Relaxed structures from a DFT study of one Ar atom in borophosphosilicate glass with three B and two P to 14 Si (modelled as Si28B6P4O75)

They can include metastable forms, forms that only their symmetry keeps from distorting, and reference structures, such as a clean host or a free molecule. Many lattices were held, and may come from another functional. Learned potentials proposed many of the starting structures, and made any amorphous part.

A cell of the film with one added Ar (1 Ar, 6 B, 75 O, 4 P and 28 Si atoms), relaxed in r2SCAN+rVV10:
114
Lattice="11.6022 -0.2262 0.2442 -0.2275 11.764 -0.137 0.246 -0.1383 11.7051" pbc="T T T"
O 1.114 9.862 -0.048
Si 5.851 8.438 0.153
O 4.85 9.653 0.467
O 5.242 7.004 0.615
O 9.742 3.6 0.715
O 8.124 10.774 0.746
O 2.568 3.461 0.77
Si 9.214 0.374 0.923
Si 10.238 5.118 0.973
O 7.221 8.617 1.001
O 2.26 7.879 1.096
P 1.7 9.225 1.236
O 4.766 0.452 1.345
O 0.156 5.413 1.269
B 7.891 9.684 1.53
Si 4.277 10.658 1.571
O 2.681 10.331 1.744
O 4.465 4.763 1.858
Si 5.415 6.076 1.937
P 3.037 4.126 1.97
O 6.945 5.527 1.983
O 9.31 5.863 2.053
O 0.481 9.307 2.209
Ar 1.033 0.987 2.301
B 0.945 5.899 2.273
O 9.436 0.84 2.481
O 2.17 5.312 2.541
B 8.052 6.174 2.462
O 8.327 9.665 2.818
O 5.04 10.362 2.953
O 3.157 3.17 3.208
O 0.515 6.839 3.171
O 5.057 6.915 3.265
O 7.898 7.146 3.396
Si 0.129 8.366 3.511
Si 8.609 8.507 3.916
P 9.061 0.831 4.003
O 7.498 1.004 4.01
O 10.179 8.266 4.057
O 5.221 2.147 4.459
O 9.533 2.242 4.527
Si 4.665 10.268 4.522
Si 3.738 2.742 4.665
O 0.946 8.954 4.741
O 3.082 10.474 4.673
O 9.362 11.493 4.658
Si 5.014 7.222 4.847
Si 6.299 1.146 5.119
O 5.056 8.819 5.091
O 2.84 1.58 5.323
O 0.28 1.936 5.284
O 5.468 11.442 5.282
O 1.389 5.104 5.427
O 3.628 6.627 5.415
O 7.929 8.741 5.365
O 3.761 4.034 5.637
Si 1.83 9.989 5.579
O 10.746 4.171 5.658
B 0.081 5.327 5.711
O 6.296 6.642 5.674
Si 10.55 2.57 5.77
Si 2.879 5.341 6.022
O 1.074 11.357 6.008
Si 1.467 1.2 6.093
Si 7.486 7.53 6.351
O 6.8 1.778 6.52
O 11.321 6.292 6.552
O 8.825 6.585 6.604
O 2.384 9.111 6.814
O 9.976 2.287 7.245
P 10.161 7.038 7.309
O 10.402 8.469 7.383
O 1.445 1.836 7.578
O 2.739 5.52 7.605
O 6.98 8.046 7.784
Si 6.761 1.449 8.107
Si 3.061 9.262 8.256
O 5.707 0.268 8.408
O 4.484 8.531 8.356
O 3.179 10.852 8.508
O 8.201 0.936 8.584
Si 9.644 1.635 8.679
O 10.07 6.325 8.713
Si 5.822 7.79 8.871
O 3.6 1.696 9.021
Si 2.05 2.155 9.046
O 6.371 2.745 8.995
O 10.647 0.48 9.134
Si 2.23 5.281 9.119
O 5.567 6.207 9.11
Si 4.319 0.266 9.218
O 1.961 3.717 9.34
O 0.842 6.021 9.387
O 2.073 8.642 9.369
O 0.29 10.613 9.555
O 9.677 2.775 9.845
B 4.718 5.51 9.931
Si 11.04 6.435 10.03
O 3.399 5.868 10.056
O 1.231 1.342 10.18
Si 0.835 9.26 10.183
O 6.353 8.367 10.278
Si 11.597 0.076 10.366
Si 6.174 3.197 10.548
O 11.259 7.95 10.535
O 5.139 4.408 10.59
O 4.53 0.016 10.799
O 7.601 3.667 11.159
O 10.314 5.676 11.231
Si 8.979 2.846 11.315
O 5.622 2.017 11.503
O 10.852 0.046 11.817
B 5.05 0.824 11.774
O 8.607 1.356 11.846

A cell of the film with one added Ar (1 Ar, 6 B, 75 O, 4 P and 28 Si atoms), relaxed in r2SCAN+rVV10:
114
Lattice="11.6022 -0.2262 0.2442 -0.2275 11.764 -0.137 0.246 -0.1383 11.7051" pbc="T T T"
O 1.487 8.849 0.005
Si 5.795 8.557 0.108
O 10.731 0.444 0.343
O 8.36 1.54 0.315
O 4.789 9.793 0.34
O 5.16 7.135 0.571
O 9.816 3.641 0.658
O 8.283 10.803 0.726
O 2.536 3.341 0.832
Si 10.236 5.173 0.927
O 7.152 8.747 0.964
Si 9.282 0.445 1.056
O 0.163 5.487 1.21
O 4.76 0.597 1.299
Si 4.199 10.801 1.443
P 1.907 9.14 1.466
B 7.896 9.754 1.501
O 2.558 10.57 1.463
O 4.396 4.831 1.677
O 6.917 5.609 1.771
Si 5.369 6.127 1.828
P 3.04 4.1 1.963
O 9.283 5.86 2.021
O 2.771 8.11 2.042
O 0.531 9.293 2.204
B 0.913 5.862 2.289
B 8.005 6.209 2.345
O 9.468 0.815 2.635
O 2.116 5.234 2.558
O 8.271 9.713 2.807
O 4.933 10.444 2.828
O 3.324 3.223 3.229
O 0.48 6.802 3.178
O 5.09 6.799 3.248
O 7.828 7.175 3.285
Si 0.092 8.339 3.491
Si 8.556 8.51 3.849
O 10.127 8.245 3.937
P 9.037 0.726 4.133
O 7.472 0.866 4.067
Si 4.524 10.269 4.376
O 2.929 10.456 4.446
O 5.277 2.181 4.618
Ar 7.509 4.282 4.622
O 9.471 2.119 4.724
Si 3.779 2.762 4.72
Si 4.925 7.22 4.781
O 0.823 8.919 4.78
O 9.338 11.368 4.76
O 4.933 8.824 4.927
Si 6.278 1.046 5.177
O 0.312 1.913 5.206
O 5.292 11.401 5.24
O 2.866 1.564 5.293
O 3.524 6.608 5.296
O 7.889 8.737 5.301
O 1.293 5.031 5.461
Si 1.78 9.985 5.484
O 3.691 4.034 5.718
O 6.175 6.728 5.711
Si 10.556 2.409 5.911
Si 1.484 1.185 6.044
O 10.67 4.024 5.966
B 11.594 5.012 6.044
Si 2.794 5.362 5.998
O 1.058 11.349 5.969
Si 7.419 7.579 6.327
O 11.216 6.269 6.473
O 6.912 1.525 6.579
O 8.727 6.59 6.602
O 2.49 9.185 6.685
P 10.089 7.035 7.261
O 10.336 8.465 7.312
O 10.112 1.894 7.364
O 1.41 1.813 7.53
O 2.673 5.697 7.562
O 6.972 8.179 7.745
Si 6.855 1.283 8.175
Si 3.047 9.363 8.17
O 4.488 8.69 8.345
O 5.708 0.205 8.522
O 3.09 10.948 8.479
O 8.252 0.696 8.714
O 10.054 6.327 8.673
Si 9.741 1.308 8.815
Si 5.812 7.911 8.825
O 3.614 1.787 8.884
O 6.519 2.672 8.937
Si 2.051 2.215 8.958
O 5.532 6.324 8.998
Si 2.215 5.358 9.071
Si 4.257 0.339 9.202
O 1.936 3.785 9.186
O 2.005 8.683 9.182
O 10.726 0.157 9.375
O 0.84 6.084 9.444
B 4.753 5.558 9.82
O 9.78 2.525 9.903
O 3.422 5.849 10.019
Si 11.01 6.503 9.991
O 1.28 1.456 10.155
O 6.355 8.436 10.242
Si 0.974 9.12 10.325
O 0.653 10.672 10.323
Si 6.274 3.227 10.447
O 5.268 4.462 10.419
O 11.217 8.047 10.413
Si 11.752 0.106 10.635
O 4.343 0.189 10.806
O 7.708 3.668 11.061
O 10.284 5.773 11.211
Si 9.042 2.802 11.326
O 5.652 2.1 11.418
B 4.988 0.97 11.732

A cell of the film with one added Ar (1 Ar, 6 B, 75 O, 4 P and 28 Si atoms), relaxed in r2SCAN+rVV10:
114
Lattice="11.6022 -0.2262 0.2442 -0.2275 11.764 -0.137 0.246 -0.1383 11.7051" pbc="T T T"
O 1.089 9.892 -0.041
Si 5.766 8.442 0.168
O 4.739 9.632 0.495
O 5.21 6.99 0.638
O 9.727 3.646 0.744
O 2.531 3.445 0.783
O 8.139 10.807 0.789
Si 9.26 0.385 0.941
Si 10.227 5.165 0.97
O 7.148 8.678 0.984
O 2.248 7.935 1.138
O 4.734 0.449 1.317
O 0.145 5.461 1.266
P 1.655 9.269 1.258
B 7.846 9.713 1.544
Si 4.209 10.673 1.586
O 2.601 10.401 1.785
O 4.445 4.735 1.867
Si 5.393 6.051 1.948
P 3.009 4.11 1.98
O 6.931 5.518 1.981
O 9.29 5.93 2.027
O 0.411 9.321 2.199
B 0.935 5.916 2.282
O 9.493 0.853 2.501
O 2.153 5.309 2.546
B 8.026 6.19 2.455
O 8.258 9.663 2.841
O 4.986 10.386 2.962
O 3.122 3.152 3.219
O 0.512 6.852 3.188
O 5.036 6.878 3.281
O 7.851 7.148 3.399
Si 0.09 8.376 3.507
Si 8.567 8.505 3.928
P 9.076 0.817 4.014
O 7.511 0.981 3.997
O 10.138 8.253 4.049
O 5.224 2.125 4.432
Si 4.655 10.264 4.538
O 9.522 2.224 4.565
Si 3.745 2.727 4.66
O 0.911 8.985 4.723
O 3.079 10.458 4.736
O 9.37 11.47 4.662
Si 5.015 7.209 4.857
Si 6.307 1.135 5.104
O 5.069 8.809 5.077
O 2.858 1.568 5.338
O 0.3 1.935 5.266
O 5.478 11.433 5.286
O 1.418 5.086 5.431
O 3.633 6.628 5.447
O 7.912 8.726 5.392
O 3.793 4.026 5.625
O 10.775 4.181 5.567
Si 1.796 9.982 5.6
B 0.106 5.321 5.677
O 6.294 6.62 5.682
Si 10.581 2.588 5.757
Si 2.904 5.322 6.032
O 1.059 11.362 6.026
Si 1.475 1.201 6.099
Si 7.485 7.5 6.366
O 6.809 1.783 6.499
O 11.339 6.269 6.542
O 8.838 6.565 6.592
O 2.296 9.071 6.835
O 10.063 2.375 7.266
P 10.179 7.03 7.279
O 10.425 8.462 7.315
O 1.455 1.845 7.58
O 2.766 5.476 7.617
O 6.983 7.981 7.814
Si 6.805 1.478 8.092
Si 3.069 9.233 8.228
O 4.461 8.438 8.263
O 5.793 0.271 8.432
O 3.272 10.823 8.414
O 8.266 1.014 8.551
Si 9.703 1.718 8.691
O 10.087 6.349 8.697
Si 5.784 7.733 8.862
O 3.641 1.67 8.963
Si 2.094 2.135 9.04
O 6.391 2.774 8.973
Si 2.242 5.256 9.128
O 5.567 6.147 9.118
Si 4.368 0.244 9.177
O 10.708 0.572 9.164
O 1.995 3.691 9.365
O 0.849 5.997 9.368
O 2.126 8.676 9.411
Ar 8.736 9.858 9.531
O 0.303 10.623 9.532
O 9.7 2.846 9.865
B 4.71 5.473 9.949
Si 11.059 6.439 10.012
O 3.398 5.857 10.074
O 1.315 1.308 10.192
Si 0.855 9.28 10.181
O 6.214 8.352 10.284
Si 11.642 0.091 10.38
Si 6.179 3.18 10.537
O 11.298 7.951 10.512
O 5.118 4.369 10.613
O 4.514 -0.018 10.765
O 7.592 3.657 11.172
O 10.318 5.697 11.214
Si 8.991 2.872 11.332
O 5.64 1.967 11.454
B 5.038 0.792 11.738
O 10.9 0.045 11.836
O 8.666 1.369 11.851

A cell of the film with one added Ar (1 Ar, 6 B, 75 O, 4 P and 28 Si atoms), relaxed in r2SCAN+rVV10:
114
Lattice="11.6022 -0.2262 0.2442 -0.2275 11.764 -0.137 0.246 -0.1383 11.7051" pbc="T T T"
O 1.519 8.829 -0.035
Si 5.834 8.563 0.071
O 10.759 0.523 0.341
O 8.35 1.544 0.283
O 4.824 9.801 0.291
O 9.807 3.638 0.626
O 5.217 7.144 0.562
O 8.357 10.818 0.694
Si 10.212 5.164 0.94
O 7.203 8.772 0.898
Si 9.301 0.484 1.04
O 2.548 3.229 0.962
O 0.146 5.475 1.207
O 4.774 0.582 1.325
P 1.925 9.112 1.43
O 2.579 10.541 1.429
Si 4.217 10.776 1.416
B 7.936 9.775 1.457
O 4.36 4.867 1.593
O 6.902 5.565 1.821
Si 5.366 6.126 1.816
P 3.061 4.099 2.006
O 2.782 8.076 2.007
O 9.268 5.803 2.073
O 0.549 9.273 2.167
B 0.903 5.852 2.282
B 7.993 6.183 2.373
O 9.434 0.879 2.619
O 2.104 5.226 2.555
O 8.269 9.736 2.774
O 4.94 10.369 2.793
O 0.474 6.799 3.167
O 5.056 6.784 3.236
O 3.458 3.355 3.324
O 7.816 7.193 3.265
Si 0.09 8.339 3.461
Si 8.553 8.533 3.812
O 10.123 8.256 3.887
P 9.019 0.779 4.123
O 7.45 0.877 4.08
Si 4.497 10.236 4.334
O 2.901 10.429 4.38
O 9.424 2.185 4.722
O 9.358 11.43 4.735
O 5.319 2.233 4.774
Si 3.811 2.802 4.808
Si 4.937 7.205 4.773
O 0.797 8.927 4.761
O 4.914 8.808 4.925
Si 6.273 1.008 5.216
O 0.282 1.938 5.195
O 5.231 11.39 5.187
O 2.851 1.586 5.254
O 3.56 6.576 5.327
O 7.897 8.79 5.264
Si 1.763 9.998 5.448
O 1.292 5.041 5.456
O 6.234 6.74 5.651
Si 10.525 2.429 5.914
O 3.658 4.021 5.865
O 1.054 11.372 5.923
Si 1.471 1.209 6.011
O 10.668 4.042 6.009
Si 2.773 5.376 6.044
B 11.597 5.027 6.06
Si 7.434 7.635 6.296
Ar 7.403 4.153 6.459
O 11.236 6.292 6.484
O 6.934 1.304 6.648
O 8.777 6.713 6.608
O 2.493 9.224 6.654
O 10.071 1.869 7.349
P 10.144 7.09 7.287
O 10.449 8.507 7.374
O 1.416 1.829 7.504
O 2.574 5.787 7.583
O 6.922 8.227 7.693
Si 6.868 1.133 8.246
Si 3.006 9.356 8.159
O 4.435 8.667 8.357
O 3.053 10.928 8.531
O 5.712 0.078 8.636
O 10.077 6.349 8.684
O 8.288 0.597 8.774
Si 9.747 1.286 8.814
O 3.643 1.756 8.832
Si 5.788 7.912 8.79
Si 2.087 2.216 8.923
O 5.533 6.316 8.939
O 6.523 2.538 8.975
Si 2.198 5.377 9.099
O 1.922 8.673 9.126
Si 4.238 0.307 9.245
O 1.996 3.788 9.157
O 10.778 0.176 9.372
O 0.819 6.047 9.561
B 4.758 5.548 9.764
O 9.76 2.53 9.872
O 3.438 5.865 10.008
Si 10.991 6.509 10.036
O 1.332 1.463 10.136
O 6.365 8.414 10.201
O 5.259 4.425 10.32
Si 0.955 9.125 10.321
Si 6.258 3.19 10.438
O 0.651 10.681 10.367
O 11.193 8.055 10.454
Si 11.788 0.134 10.643
O 4.267 0.235 10.857
O 7.686 3.67 11.041
O 10.223 5.806 11.25
Si 9.026 2.808 11.296
O 5.62 2.122 11.465
B 4.952 0.992 11.774

A cell of the film with one added Ar (1 Ar, 6 B, 75 O, 4 P and 28 Si atoms), relaxed in r2SCAN+rVV10:
114
Lattice="11.6022 -0.2262 0.2442 -0.2275 11.764 -0.137 0.246 -0.1383 11.7051" pbc="T T T"
Si 5.871 8.482 0.077
O 10.648 0.42 0.301
O 8.29 1.529 0.281
O 4.882 9.731 0.312
O 9.798 3.596 0.634
O 5.23 7.067 0.551
O 8.21 10.803 0.743
O 2.542 3.328 0.827
Si 10.216 5.122 0.936
O 7.233 8.668 0.929
Si 9.212 0.445 1.036
O 0.15 5.44 1.198
O 4.802 0.522 1.301
P 1.935 9.05 1.386
O 2.637 10.451 1.422
Si 4.267 10.715 1.42
B 7.894 9.717 1.499
O 4.385 4.817 1.698
Si 5.376 6.095 1.843
O 6.907 5.527 1.865
O 2.755 7.965 1.923
P 3.03 4.083 1.967
O 9.278 5.768 2.066
O 0.57 9.236 2.141
B 0.897 5.83 2.275
Ar 1.07 0.94 2.446
B 8.01 6.138 2.398
O 9.422 0.861 2.6
O 2.095 5.205 2.56
O 8.25 9.684 2.809
O 4.99 10.346 2.81
O 3.308 3.21 3.238
O 0.454 6.773 3.157
O 5.063 6.839 3.222
O 7.855 7.131 3.311
Si 0.11 8.322 3.449
Si 8.568 8.485 3.846
O 10.149 8.269 3.905
O 7.446 0.923 4.045
P 9.01 0.79 4.105
Si 4.558 10.245 4.359
O 2.96 10.441 4.388
O 5.269 2.23 4.646
O 9.444 2.192 4.689
Si 3.757 2.778 4.737
O 0.859 8.901 4.731
O 9.32 11.44 4.736
Si 4.929 7.209 4.771
O 4.96 8.813 4.962
Si 6.264 1.075 5.168
O 0.285 1.944 5.238
O 5.293 11.417 5.195
O 2.85 1.575 5.31
O 3.525 6.614 5.303
O 7.907 8.704 5.301
O 1.269 5.061 5.439
Si 1.805 9.985 5.427
O 6.198 6.658 5.642
O 3.65 4.048 5.733
Si 10.517 2.438 5.906
O 1.051 11.338 5.89
Si 1.459 1.177 6.037
O 10.649 4.05 5.986
B 11.576 5.035 6.049
Si 2.763 5.383 5.999
Si 7.406 7.533 6.299
O 11.208 6.288 6.499
O 6.9 1.525 6.577
O 8.712 6.556 6.613
O 2.534 9.215 6.638
O 10.043 1.901 7.34
P 10.06 7.022 7.287
O 10.281 8.456 7.351
O 1.388 1.735 7.549
O 2.606 5.723 7.561
O 6.891 8.137 7.69
Si 6.82 1.259 8.168
Si 3.01 9.351 8.156
O 4.435 8.667 8.412
O 5.66 0.183 8.478
O 3.046 10.927 8.513
O 8.214 0.664 8.706
O 10.022 6.298 8.69
Si 9.696 1.296 8.789
Si 5.774 7.862 8.809
O 3.58 1.765 8.931
Si 2.015 2.185 8.968
O 6.479 2.632 8.954
O 5.473 6.278 8.967
O 1.894 3.763 9.138
Si 2.165 5.341 9.068
O 1.889 8.668 9.08
Si 4.234 0.313 9.212
O 10.698 0.151 9.332
O 0.795 6.052 9.487
B 4.706 5.52 9.81
O 9.733 2.51 9.879
O 3.377 5.812 10.018
Si 10.964 6.476 10.018
O 1.227 1.451 10.171
O 6.402 8.347 10.207
Si 0.921 9.104 10.279
O 0.598 10.657 10.306
O 5.225 4.431 10.417
O 11.163 8.024 10.433
Si 6.238 3.203 10.458
Si 11.698 0.091 10.611
O 4.379 0.145 10.809
O 7.674 3.671 11.053
O 10.231 5.757 11.242
Si 9.001 2.789 11.304
O 5.634 2.083 11.45
O 1.751 8.693 11.622
B 5.01 0.924 11.745

A cell of the film with one added Ar (1 Ar, 6 B, 75 O, 4 P and 28 Si atoms), relaxed in r2SCAN+rVV10:
114
Lattice="11.6022 -0.2262 0.2442 -0.2275 11.764 -0.137 0.246 -0.1383 11.7051" pbc="T T T"
Si 5.723 8.547 0.145
O 1.26 8.907 0.093
O 10.6 0.213 0.283
O 8.408 1.621 0.316
O 4.664 9.75 0.297
O 9.926 3.7 0.549
O 5.139 7.093 0.579
O 2.481 3.45 0.822
Si 10.281 5.235 0.885
Ar 9.923 8.678 0.877
O 7.969 10.948 0.906
Si 9.203 0.448 1.072
O 6.972 8.822 1.124
O 0.186 5.588 1.213
O 4.81 0.574 1.276
O 2.52 10.627 1.433
Si 4.166 10.795 1.415
P 1.855 9.203 1.494
B 7.666 9.858 1.672
O 4.383 4.827 1.777
O 6.902 5.599 1.841
Si 5.357 6.126 1.869
P 2.989 4.142 1.992
O 9.27 5.826 1.981
O 2.744 8.148 1.982
B 0.91 5.946 2.314
B 8.017 6.2 2.365
O 0.585 9.418 2.372
O 9.542 0.849 2.62
O 2.096 5.295 2.608
O 4.881 10.409 2.803
O 8.088 9.781 2.963
O 3.205 3.199 3.228
O 0.451 6.878 3.203
O 5.083 6.863 3.258
O 7.888 7.175 3.304
Si 0.083 8.407 3.58
Si 8.527 8.541 3.908
O 7.506 0.955 4.003
O 10.116 8.371 3.967
P 9.068 0.807 4.111
Si 4.558 10.273 4.377
O 5.279 2.217 4.51
O 2.963 10.411 4.528
O 9.501 2.216 4.677
Si 3.779 2.778 4.692
Si 4.956 7.245 4.805
O 9.346 11.473 4.785
O 0.815 8.91 4.9
O 5.014 8.85 4.96
Si 6.298 1.113 5.101
O 0.344 1.901 5.202
O 5.343 11.45 5.163
O 3.548 6.663 5.341
O 2.904 1.594 5.357
O 7.889 8.692 5.378
O 1.365 5.04 5.495
Si 1.809 9.964 5.573
O 3.774 4.075 5.656
O 6.194 6.674 5.708
B 0.059 5.246 5.801
Si 10.591 2.426 5.882
O 10.741 4.034 5.969
Si 2.868 5.373 6.015
O 1.107 11.351 6.019
Si 1.506 1.189 6.074
O 11.266 6.284 6.438
Si 7.451 7.484 6.352
O 6.91 1.637 6.502
O 8.757 6.471 6.531
O 2.481 9.143 6.787
P 10.087 6.977 7.212
O 10.112 1.896 7.315
O 10.248 8.418 7.272
O 1.386 1.803 7.562
O 2.802 5.617 7.598
O 7.076 8.015 7.817
Si 6.844 1.378 8.097
Si 3.165 9.356 8.216
O 4.635 8.725 8.296
O 5.682 0.307 8.39
O 3.151 10.95 8.464
O 10.069 6.25 8.615
O 8.219 0.754 8.651
Si 9.73 1.305 8.758
O 6.512 2.743 8.909
Si 5.878 7.872 8.874
O 3.55 1.782 8.976
Si 1.984 2.192 9.014
Si 2.253 5.309 9.084
O 5.508 6.313 9.08
Si 4.287 0.364 9.178
O 1.893 3.761 9.228
O 10.668 0.111 9.313
O 0.879 6.068 9.354
O 2.271 8.676 9.364
O 9.819 2.511 9.852
B 4.751 5.537 9.908
Si 11.063 6.503 9.889
O 3.412 5.788 10.092
O 11.33 8.071 10.112
O 1.148 1.464 10.189
O 0.698 10.675 10.181
O 6.395 8.415 10.3
Si 1.039 9.127 10.281
Si 6.329 3.247 10.448
O 5.293 4.455 10.511
Si 11.675 0.04 10.586
O 4.496 0.165 10.762
O 7.778 3.712 11.009
O 10.363 5.889 11.19
Si 9.112 2.844 11.275
O 5.769 2.083 11.419
B 5.103 0.946 11.709

A cell of the film (6 B, 75 O, 4 P and 28 Si atoms), relaxed in r2SCAN+rVV10:
113
Lattice="11.6022 -0.2262 0.2442 -0.2275 11.764 -0.137 0.246 -0.1383 11.7051" pbc="T T T"
O 1.109 9.828 -0.041
Si 5.806 8.452 0.162
O 4.786 9.655 0.467
O 5.217 7.009 0.62
O 9.754 3.611 0.721
O 2.544 3.449 0.773
O 8.14 10.78 0.752
Si 9.247 0.369 0.936
Si 10.231 5.136 0.966
O 7.171 8.651 1.013
O 2.312 7.933 1.193
O 4.782 0.467 1.333
O 0.151 5.452 1.256
P 1.698 9.26 1.271
B 7.87 9.7 1.538
Si 4.247 10.684 1.567
O 2.635 10.425 1.743
O 4.443 4.758 1.855
Si 5.393 6.073 1.936
P 3.016 4.114 1.972
O 6.928 5.531 1.973
O 9.293 5.877 2.038
O 0.465 9.331 2.225
B 0.935 5.908 2.277
O 9.474 0.83 2.496
O 2.149 5.299 2.549
B 8.033 6.181 2.451
O 8.304 9.672 2.828
O 5.011 10.368 2.945
O 3.14 3.153 3.207
O 0.509 6.846 3.177
O 5.043 6.899 3.273
O 7.878 7.15 3.389
Si 0.114 8.372 3.517
Si 8.591 8.509 3.917
P 9.069 0.82 4.012
O 7.505 0.992 3.998
O 10.162 8.263 4.051
O 5.229 2.148 4.444
O 9.531 2.232 4.542
Si 4.654 10.268 4.517
Si 3.743 2.738 4.659
O 3.072 10.462 4.682
O 9.361 11.483 4.675
O 0.925 8.955 4.753
Si 5.009 7.221 4.85
Si 6.303 1.143 5.106
O 5.059 8.82 5.08
O 2.859 1.573 5.333
O 0.3 1.934 5.251
O 5.462 11.443 5.271
O 1.394 5.098 5.432
O 3.625 6.633 5.429
O 7.921 8.739 5.371
O 3.769 4.036 5.624
Si 1.818 9.984 5.587
O 10.752 4.162 5.658
B 0.085 5.322 5.708
O 6.29 6.643 5.682
Si 10.568 2.559 5.767
Si 2.884 5.337 6.024
O 1.07 11.358 6.01
Si 1.473 1.199 6.085
Si 7.484 7.527 6.358
O 6.81 1.774 6.506
O 11.321 6.29 6.539
O 8.825 6.58 6.595
O 2.364 9.105 6.823
O 10.022 2.265 7.251
P 10.161 7.032 7.298
O 10.4 8.464 7.377
O 1.433 1.839 7.568
O 2.749 5.505 7.609
O 6.993 8.036 7.799
Si 6.77 1.459 8.095
O 4.488 8.519 8.328
Si 3.067 9.255 8.253
O 5.722 0.274 8.403
O 3.198 10.844 8.5
O 8.211 0.958 8.582
Si 9.666 1.63 8.686
O 10.073 6.313 8.699
Si 5.819 7.788 8.873
O 3.602 1.691 8.991
Si 2.052 2.147 9.033
O 6.371 2.76 8.976
Si 2.234 5.269 9.121
O 5.566 6.206 9.117
Si 4.329 0.267 9.205
O 10.64 0.457 9.161
O 1.964 3.705 9.341
O 0.844 6.008 9.384
O 2.094 8.632 9.379
O 0.31 10.601 9.56
O 9.714 2.775 9.846
B 4.722 5.506 9.939
Si 11.04 6.425 10.017
O 3.399 5.853 10.064
O 1.246 1.329 10.17
Si 0.846 9.243 10.184
O 6.318 8.38 10.286
Si 11.613 0.061 10.377
Si 6.194 3.202 10.535
O 11.265 7.94 10.516
O 5.158 4.411 10.601
O 4.534 0.028 10.788
O 7.627 3.659 11.14
O 10.303 5.677 11.217
Si 9.007 2.845 11.313
O 5.649 2.017 11.486
O 10.892 0.031 11.842
B 5.064 0.832 11.761
O 8.649 1.355 11.852

A cell of the film (6 B, 75 O, 4 P and 28 Si atoms), relaxed in r2SCAN+rVV10:
113
Lattice="11.6022 -0.2262 0.2442 -0.2275 11.764 -0.137 0.246 -0.1383 11.7051" pbc="T T T"
O 1.485 8.856 -0.022
Si 5.841 8.524 0.096
O 10.721 0.447 0.337
O 8.353 1.546 0.294
O 4.827 9.756 0.32
O 9.834 3.634 0.621
O 5.22 7.099 0.567
O 8.276 10.818 0.751
O 2.532 3.322 0.861
Si 10.233 5.161 0.94
O 7.197 8.732 0.948
Si 9.274 0.463 1.054
O 0.164 5.483 1.207
O 4.807 0.559 1.291
P 1.922 9.125 1.437
O 2.596 10.545 1.442
Si 4.238 10.762 1.426
B 7.903 9.754 1.511
O 4.39 4.827 1.679
O 6.914 5.547 1.849
Si 5.379 6.107 1.842
P 3.036 4.101 1.978
O 2.774 8.074 1.993
O 9.283 5.786 2.073
O 0.558 9.297 2.193
B 0.913 5.867 2.283
B 8.012 6.158 2.393
O 9.466 0.867 2.624
O 2.115 5.244 2.556
O 8.254 9.708 2.824
O 4.965 10.391 2.812
O 0.477 6.81 3.167
O 5.07 6.822 3.235
O 3.321 3.252 3.262
O 7.847 7.155 3.301
Si 0.107 8.349 3.478
O 10.142 8.268 3.918
Si 8.565 8.501 3.852
O 7.458 0.928 4.039
P 9.022 0.795 4.12
Si 4.555 10.259 4.365
O 2.958 10.44 4.423
O 5.287 2.244 4.653
O 9.445 2.198 4.709
Si 3.776 2.796 4.752
Si 4.943 7.218 4.778
O 0.839 8.919 4.771
O 9.319 11.445 4.761
O 4.975 8.824 4.948
Si 6.279 1.082 5.168
O 0.298 1.925 5.197
O 5.299 11.428 5.199
O 2.866 1.584 5.301
O 3.541 6.624 5.314
O 7.911 8.714 5.31
O 1.295 5.062 5.452
Si 1.803 9.989 5.464
O 6.208 6.676 5.661
O 3.672 4.055 5.764
Si 10.543 2.43 5.904
O 1.071 11.353 5.93
Si 1.474 1.192 6.029
O 10.68 4.042 5.995
Si 2.785 5.394 6.017
B 11.601 5.031 6.059
Si 7.425 7.542 6.314
O 11.226 6.284 6.504
O 6.925 1.527 6.575
O 8.732 6.561 6.614
O 2.518 9.201 6.671
O 10.091 1.887 7.344
P 10.081 7.028 7.285
O 10.303 8.463 7.338
O 1.392 1.793 7.526
O 2.625 5.753 7.575
O 6.937 8.143 7.716
Si 6.849 1.277 8.168
Si 3.04 9.364 8.17
O 4.476 8.692 8.384
O 5.69 0.205 8.495
O 3.076 10.947 8.493
O 8.242 0.682 8.71
O 10.046 6.318 8.696
Si 9.728 1.304 8.798
Si 5.8 7.886 8.821
O 3.599 1.786 8.889
Si 2.036 2.215 8.947
O 6.513 2.659 8.942
O 5.498 6.303 8.984
O 1.921 3.79 9.145
Si 2.188 5.368 9.082
O 1.967 8.682 9.148
Si 4.25 0.34 9.2
O 10.717 0.16 9.366
O 0.817 6.076 9.506
B 4.732 5.54 9.821
O 9.764 2.529 9.875
O 3.403 5.83 10.033
Si 10.987 6.511 10.022
O 1.261 1.474 10.153
O 6.392 8.388 10.228
Si 0.958 9.129 10.308
O 0.649 10.684 10.312
Si 6.271 3.222 10.449
O 5.255 4.448 10.419
O 11.195 8.063 10.415
Si 11.741 0.115 10.628
O 4.365 0.184 10.801
O 7.706 3.679 11.054
Si 9.039 2.806 11.303
O 10.248 5.814 11.256
O 5.664 2.096 11.431
B 5.016 0.952 11.732
